Relaxed crystal structures

CrSe2 (P-3m1), relaxed in r2SCAN:
{"group": "P-3m1", "cell": {"a": 3.533, "c": 5.79}, "sites": [["Cr", "1a", 0, 0, 0], ["Se", "2d", "1/3", "2/3", 0.2475]]}

VSe2 (P-3m1), relaxed in r2SCAN:
{"group": "P-3m1", "cell": {"a": 3.421, "c": 6.389}, "sites": [["V", "1a", 0, 0, 0], ["Se", "2d", "1/3", "2/3", 0.2395]]}

CoSe2 (P-3m1), relaxed in r2SCAN:
{"group": "P-3m1", "cell": {"a": 3.459, "c": 5.284}, "sites": [["Co", "1a", 0, 0, 0], ["Se", "2d", "1/3", "2/3", 0.2378]]}

CrSe2 (C2/m), relaxed in r2SCAN:
{"group": "C2/m", "cell": {"a": 5.723, "b": 3.47, "c": 6.91, "beta": 106.53}, "sites": [["Cr", "2a", 0, 0, 0], ["Se", "4i", 0.2599, 0, 0.7675]]}

MnSe2 (P-3m1), relaxed in r2SCAN:
{"group": "P-3m1", "cell": {"a": 3.575, "c": 6.008}, "sites": [["Mn", "1a", 0, 0, 0], ["Se", "2d", "1/3", "2/3", 0.2314]]}

CoSe2 (Pnnm), relaxed in r2SCAN:
{"group": "Pnnm", "cell": {"a": 4.859, "b": 5.875, "c": 3.659}, "sites": [["Co", "2a", 0, 0, 0], ["Se", "4g", 0.2055, 0.3749, 0]]}
